Relaxed crystal structures

RuRh2Ge2 (P-3m1), relaxed in r2SCAN:
{"group": "P-3m1", "cell": {"a": 4.037, "c": 5.308}, "sites": [["Ru", "1a", 0, 0, 0], ["Rh", "2d", "1/3", "2/3", 0.669], ["Ge", "2d", "1/3", "2/3", 0.2039]]}

RuRh2Ge2 (P3m1), relaxed in r2SCAN:
{"group": "P3m1", "cell": {"a": 4.088, "c": 5.171}, "sites": [["Rh", "1a", 0, 0, 0], ["Ru", "1b", "1/3", "2/3", 0.6725], ["Rh", "1c", "2/3", "1/3", 0.3157], ["Ge", "1b", "1/3", "2/3", 0.1961], ["Ge", "1c", "2/3", "1/3", 0.7892]]}

CoRhGe (Pnma), relaxed in r2SCAN:
{"group": "Pnma", "cell": {"a": 5.815, "b": 3.798, "c": 7.042}, "sites": [["Rh", "4c", 0.0224, 0.25, 0.6811], ["Co", "4c", 0.1479, 0.25, 0.0603], ["Ge", "4c", 0.2535, 0.25, 0.3805]]}
